Relaxed surfaces of Cd2SbRu (P42/mnm)

Miller indices refer to the conventional cell with roughly a = 6.9 Å, c = 7.2 Å. A slab's termination, or an adsorbate's site, needn't be the most stable one. Unless it was free, the lattice is the bulk crystal's, which may come from another functional.

A (001) slab (16 Cd, 8 Ru and 8 Sb atoms), relaxed in r2SCAN with the first 16 atoms held:
32
Lattice="6.6213 0 0 0 6.6213 0 0 0 28.8527" pbc="T T F"
Cd 4.351 2.27 11.308
Cd 2.27 4.351 11.308
Cd 1.04 1.04 11.486
Cd 5.581 5.581 11.486
Sb 3.311 0 13.446
Ru 5.588 1.033 13.446
Sb 0 3.311 13.446
Ru 1.033 5.588 13.446
Cd 1.04 1.04 15.406
Cd 5.581 5.581 15.406
Cd 4.351 2.27 15.585
Cd 2.27 4.351 15.585
Sb 3.311 0 17.545
Ru 2.278 2.278 17.545
Sb 0 3.311 17.545
Ru 4.344 4.344 17.545
Cd 0.949 0.949 7.386
Cd 5.672 5.672 7.386
Cd 4.532 2.089 7.575
Cd 2.089 4.532 7.575
Sb 3.311 0 9.342
Ru 2.291 2.291 9.333
Sb 0 3.311 9.342
Ru 4.331 4.331 9.333
Cd 4.383 2.239 19.581
Cd 2.239 4.383 19.581
Cd 1.135 1.135 19.719
Cd 5.486 5.486 19.719
Ru 5.732 0.889 21.573
Ru 0.889 5.732 21.573
Sb 3.311 0 21.941
Sb 0 3.311 21.941
